Relaxed surfaces of NbBO4 (I41/amd)

Miller indices refer to the conventional cell with roughly a = 6.2 Å, c = 5.5 Å. A slab's termination, or an adsorbate's site, needn't be the most stable one. Unless it was free, the lattice is the bulk crystal's, which may come from another functional.

A (101) slab with NH3 added as an adsorbate (12 B, 3 H, 1 N, 12 Nb and 48 O atoms), relaxed in r2SCAN with the first 36 atoms held:
76
Lattice="3.7482 4.9867 0 -6.6344 4.9867 0 0 0 26.0951" pbc="T T F"
O -5.172 5.839 6.164
O 0.019 5.839 6.164
B -4.125 5.051 6.506
B 1.066 5.051 6.506
O -1.417 3.016 6.62
O -2.86 8.003 6.62
O -4.134 3.671 6.785
O 1.058 3.671 6.785
O -2.801 5.444 6.785
O 2.39 5.444 6.785
Nb 0.083 1.889 7.209
Nb -1.36 6.875 7.209
Nb -2.382 3.741 8.13
Nb 2.809 3.741 8.13
O -6.257 5.253 8.512
O -1.066 5.253 8.512
O -4.911 7.044 8.512
O 0.28 7.044 8.512
O -0.82 2.567 8.857
O -2.263 7.554 8.857
O -3.894 4.878 9.181
O 1.297 4.878 9.181
B -5.061 5.755 9.235
B 0.13 5.755 9.235
O -2.191 3.597 10.241
O -3.634 8.584 10.241
B -1.021 2.718 10.305
B -2.464 7.705 10.305
O -5.219 5.874 10.679
O -0.028 5.874 10.679
O -1.19 1.457 11.01
O 0.144 3.231 11.01
O -2.633 6.444 11.01
O -1.299 8.218 11.01
Nb -3.605 4.661 11.251
Nb 1.586 4.661 11.251
Nb 0.439 1.621 12.339
Nb -1.003 6.607 12.345
O -3.31 3.051 12.584
O 1.872 3.056 12.591
O -1.977 4.825 12.584
O 3.207 4.832 12.591
O -4.587 5.398 12.908
O 0.615 5.39 12.924
B -2.145 3.563 13.285
O -2.427 7.678 13.34
B -3.603 8.561 13.307
O -0.976 2.685 13.355
O 0.724 1.407 14.413
B -4.741 5.515 14.352
B 0.46 5.508 14.375
O -0.708 6.386 14.412
O -2.342 3.711 14.733
O -3.797 8.707 14.754
O -4.887 4.233 15.068
O 0.3 4.228 15.114
O -3.55 6.01 15.067
O 1.645 6.015 15.114
Nb -2.231 7.53 15.427
Nb -0.78 2.537 15.454
Nb -3.25 4.394 16.363
Nb 1.935 4.399 16.467
O -0.351 0.833 16.816
O 0.976 2.599 16.817
O -1.843 5.839 16.796
O -0.5 7.627 16.797
O -3.129 8.203 16.937
O -1.752 3.267 16.976
B -5.664 6.209 17.082
B -0.532 6.253 17.06
O 0.493 5.483 17.434
O -4.626 5.429 17.457
N 2.142 4.246 18.782
H -3.686 8.657 18.994
H 1.295 3.837 19.154
H 2.241 5.177 19.164

A (101) slab with NH3 added as an adsorbate (12 B, 3 H, 1 N, 12 Nb and 48 O atoms), relaxed in r2SCAN with the first 36 atoms held:
76
Lattice="3.7482 4.9867 0 -6.6344 4.9867 0 0 0 26.0951" pbc="T T F"
O -5.172 5.839 6.164
O 0.019 5.839 6.164
B -4.125 5.051 6.506
B 1.066 5.051 6.506
O -1.417 3.016 6.62
O -2.86 8.003 6.62
O -4.134 3.671 6.785
O 1.058 3.671 6.785
O -2.801 5.444 6.785
O 2.39 5.444 6.785
Nb 0.083 1.889 7.209
Nb -1.36 6.875 7.209
Nb -2.382 3.741 8.13
Nb 2.809 3.741 8.13
O -6.257 5.253 8.512
O -1.066 5.253 8.512
O -4.911 7.044 8.512
O 0.28 7.044 8.512
O -0.82 2.567 8.857
O -2.263 7.554 8.857
O -3.894 4.878 9.181
O 1.297 4.878 9.181
B -5.061 5.755 9.235
B 0.13 5.755 9.235
O -2.191 3.597 10.241
O -3.634 8.584 10.241
B -1.021 2.718 10.305
B -2.464 7.705 10.305
O -5.219 5.874 10.679
O -0.028 5.874 10.679
O -1.19 1.457 11.01
O 0.144 3.231 11.01
O -2.633 6.444 11.01
O -1.299 8.218 11.01
Nb -3.605 4.661 11.251
Nb 1.586 4.661 11.251
Nb 0.438 1.622 12.343
Nb -1.004 6.608 12.341
O -3.312 3.052 12.59
O 1.882 3.051 12.581
O -1.978 4.826 12.59
O 3.214 4.824 12.582
O -4.581 5.394 12.918
O 0.606 5.398 12.916
B -2.146 3.564 13.3
B -3.586 8.548 13.282
O -0.976 2.684 13.357
O -2.418 7.67 13.351
O 0.724 1.406 14.401
B -4.746 5.518 14.366
B 0.445 5.519 14.358
O -0.722 6.395 14.415
O -2.342 3.713 14.749
O -3.785 8.695 14.73
O -4.897 4.227 15.087
O 0.294 4.234 15.081
O -3.548 6.021 15.088
O 1.638 6.022 15.081
Nb -0.765 2.526 15.469
Nb -2.224 7.524 15.461
Nb -3.259 4.4 16.387
Nb 1.945 4.391 16.355
O -0.377 0.824 16.772
O 0.98 2.625 16.766
O -1.805 5.824 16.815
O -0.473 7.594 16.815
O -1.732 3.255 17.004
O -3.192 8.253 16.989
B -0.481 6.213 17.089
B 0.904 1.272 17.36
O -4.592 5.402 17.448
O 0.558 5.432 17.468
N 0.461 1.619 18.926
H -0.347 2.239 18.858
H 0.208 0.774 19.428
H 1.216 2.087 19.417

A (101) slab (12 B, 12 Nb and 48 O atoms), relaxed in HSE06+D4 with the first 36 atoms held:
72
Lattice="3.7482 4.9867 0 -6.6344 4.9867 0 0 0 26.0951" pbc="T T F"
O -5.172 5.839 6.164
O 0.019 5.839 6.164
B -4.125 5.051 6.506
B 1.066 5.051 6.506
O -1.417 3.016 6.62
O -2.86 8.003 6.62
O -4.134 3.671 6.785
O 1.058 3.671 6.785
O -2.801 5.444 6.785
O 2.39 5.444 6.785
Nb 0.083 1.889 7.209
Nb -1.36 6.875 7.209
Nb -2.382 3.741 8.13
Nb 2.809 3.741 8.13
O -6.257 5.253 8.512
O -1.066 5.253 8.512
O -4.911 7.044 8.512
O 0.28 7.044 8.512
O -0.82 2.567 8.857
O -2.263 7.554 8.857
O -3.894 4.878 9.181
O 1.297 4.878 9.181
B -5.061 5.755 9.235
B 0.13 5.755 9.235
O -2.191 3.597 10.241
O -3.634 8.584 10.241
B -1.021 2.718 10.305
B -2.464 7.705 10.305
O -5.219 5.874 10.679
O -0.028 5.874 10.679
O -1.19 1.457 11.01
O 0.144 3.231 11.01
O -2.633 6.444 11.01
O -1.299 8.218 11.01
Nb -3.605 4.661 11.251
Nb 1.586 4.661 11.251
Nb 0.434 1.625 12.318
Nb -1.009 6.611 12.318
O -3.318 3.059 12.555
O 1.874 3.059 12.555
O -1.987 4.83 12.555
O 3.204 4.83 12.555
O -4.593 5.404 12.881
O 0.598 5.404 12.881
O -0.983 2.69 13.329
B -2.151 3.568 13.255
O -2.426 7.676 13.329
B -3.594 8.554 13.255
B -4.752 5.522 14.318
B 0.44 5.522 14.318
O 0.717 1.412 14.363
O -0.726 6.399 14.363
O -2.355 3.721 14.693
O -3.798 8.708 14.693
O -4.897 4.233 15.033
O 0.295 4.233 15.033
O -3.553 6.02 15.033
O 1.638 6.02 15.033
Nb -0.804 2.555 15.415
Nb -2.247 7.542 15.415
Nb -3.269 4.408 16.314
Nb 1.923 4.408 16.314
O -0.386 0.858 16.735
O 0.942 2.626 16.735
O -1.83 5.845 16.735
O -0.501 7.613 16.735
O -1.776 3.286 16.899
O -3.219 8.272 16.899
B -5.696 6.232 17.01
B -0.505 6.232 17.01
O -4.648 5.445 17.345
O 0.543 5.445 17.345

A (101) slab with NH3 added as an adsorbate (12 B, 3 H, 1 N, 12 Nb and 48 O atoms), relaxed in HSE06+D4 with the first 36 atoms held:
76
Lattice="3.7482 4.9867 0 -6.6344 4.9867 0 0 0 26.0951" pbc="T T F"
O -5.172 5.839 6.164
O 0.019 5.839 6.164
B -4.125 5.051 6.506
B 1.066 5.051 6.506
O -1.417 3.016 6.62
O -2.86 8.003 6.62
O -4.134 3.671 6.785
O 1.058 3.671 6.785
O -2.801 5.444 6.785
O 2.39 5.444 6.785
Nb 0.083 1.889 7.209
Nb -1.36 6.875 7.209
Nb -2.382 3.741 8.13
Nb 2.809 3.741 8.13
O -6.257 5.253 8.512
O -1.066 5.253 8.512
O -4.911 7.044 8.512
O 0.28 7.044 8.512
O -0.82 2.567 8.857
O -2.263 7.554 8.857
O -3.894 4.878 9.181
O 1.297 4.878 9.181
B -5.061 5.755 9.235
B 0.13 5.755 9.235
O -2.191 3.597 10.241
O -3.634 8.584 10.241
B -1.021 2.718 10.305
B -2.464 7.705 10.305
O -5.219 5.874 10.679
O -0.028 5.874 10.679
O -1.19 1.457 11.01
O 0.144 3.231 11.01
O -2.633 6.444 11.01
O -1.299 8.218 11.01
Nb -3.605 4.661 11.251
Nb 1.586 4.661 11.251
Nb 0.435 1.624 12.312
Nb -1.007 6.61 12.318
O -3.317 3.059 12.554
O 1.866 3.065 12.56
O -1.987 4.829 12.554
O 3.197 4.836 12.56
O -4.597 5.407 12.873
O 0.604 5.399 12.889
B -2.149 3.567 13.249
O -0.983 2.69 13.328
O -2.433 7.683 13.312
B -3.607 8.564 13.27
B -4.752 5.524 14.309
B 0.448 5.516 14.33
O 0.714 1.416 14.361
O -0.72 6.393 14.359
O -2.35 3.717 14.686
O -3.804 8.713 14.706
O -4.891 4.241 15.017
O -3.559 6.014 15.017
O 0.294 4.235 15.062
O 1.635 6.02 15.061
Nb -0.799 2.552 15.402
Nb -2.248 7.544 15.376
Nb -3.269 4.41 16.29
Nb 1.915 4.415 16.388
O -0.373 0.855 16.736
O 0.953 2.615 16.739
O -1.862 5.86 16.72
O -0.52 7.643 16.721
O -1.775 3.288 16.897
O -3.152 8.221 16.858
B -5.684 6.225 16.998
B -0.549 6.268 16.979
O 0.474 5.497 17.344
O -4.648 5.443 17.369
N 2.124 4.272 18.678
H -3.731 8.648 18.884
H 2.277 5.201 19.046
H 1.261 3.913 19.062

A (101) slab with NH3 added as an adsorbate (12 B, 3 H, 1 N, 12 Nb and 48 O atoms), relaxed in HSE06+D4 with the first 36 atoms held:
76
Lattice="3.7482 4.9867 0 -6.6344 4.9867 0 0 0 26.0951" pbc="T T F"
O -5.172 5.839 6.164
O 0.019 5.839 6.164
B -4.125 5.051 6.506
B 1.066 5.051 6.506
O -1.417 3.016 6.62
O -2.86 8.003 6.62
O -4.134 3.671 6.785
O 1.058 3.671 6.785
O -2.801 5.444 6.785
O 2.39 5.444 6.785
Nb 0.083 1.889 7.209
Nb -1.36 6.875 7.209
Nb -2.382 3.741 8.13
Nb 2.809 3.741 8.13
O -6.257 5.253 8.512
O -1.066 5.253 8.512
O -4.911 7.044 8.512
O 0.28 7.044 8.512
O -0.82 2.567 8.857
O -2.263 7.554 8.857
O -3.894 4.878 9.181
O 1.297 4.878 9.181
B -5.061 5.755 9.235
B 0.13 5.755 9.235
O -2.191 3.597 10.241
O -3.634 8.584 10.241
B -1.021 2.718 10.305
B -2.464 7.705 10.305
O -5.219 5.874 10.679
O -0.028 5.874 10.679
O -1.19 1.457 11.01
O 0.144 3.231 11.01
O -2.633 6.444 11.01
O -1.299 8.218 11.01
Nb -3.605 4.661 11.251
Nb 1.586 4.661 11.251
Nb 0.434 1.624 12.317
Nb -1.008 6.611 12.314
O -3.319 3.06 12.56
O 1.875 3.059 12.552
O -1.989 4.831 12.56
O 3.204 4.828 12.552
O -4.594 5.402 12.884
O 0.594 5.406 12.881
B -3.59 8.55 13.246
O -0.982 2.69 13.33
B -2.151 3.567 13.265
O -2.424 7.674 13.325
B -4.759 5.526 14.324
B 0.434 5.527 14.316
O 0.713 1.415 14.351
O -0.732 6.405 14.365
O -2.351 3.718 14.703
O -3.792 8.701 14.685
O -4.904 4.234 15.038
O 0.288 4.241 15.031
O -3.557 6.024 15.038
O 1.629 6.024 15.03
Nb -0.785 2.541 15.417
Nb -2.241 7.536 15.409
Nb -3.278 4.412 16.318
Nb 1.929 4.403 16.284
O -0.396 0.841 16.696
O 0.955 2.641 16.696
O -1.824 5.84 16.739
O -0.497 7.606 16.74
O -1.759 3.269 16.928
O -3.215 8.271 16.913
B -0.499 6.225 17.009
B 0.887 1.284 17.281
O -4.606 5.415 17.363
O 0.541 5.444 17.382
N 0.451 1.613 18.842
H -0.362 2.225 18.787
H 0.212 0.759 19.332
H 1.206 2.078 19.331
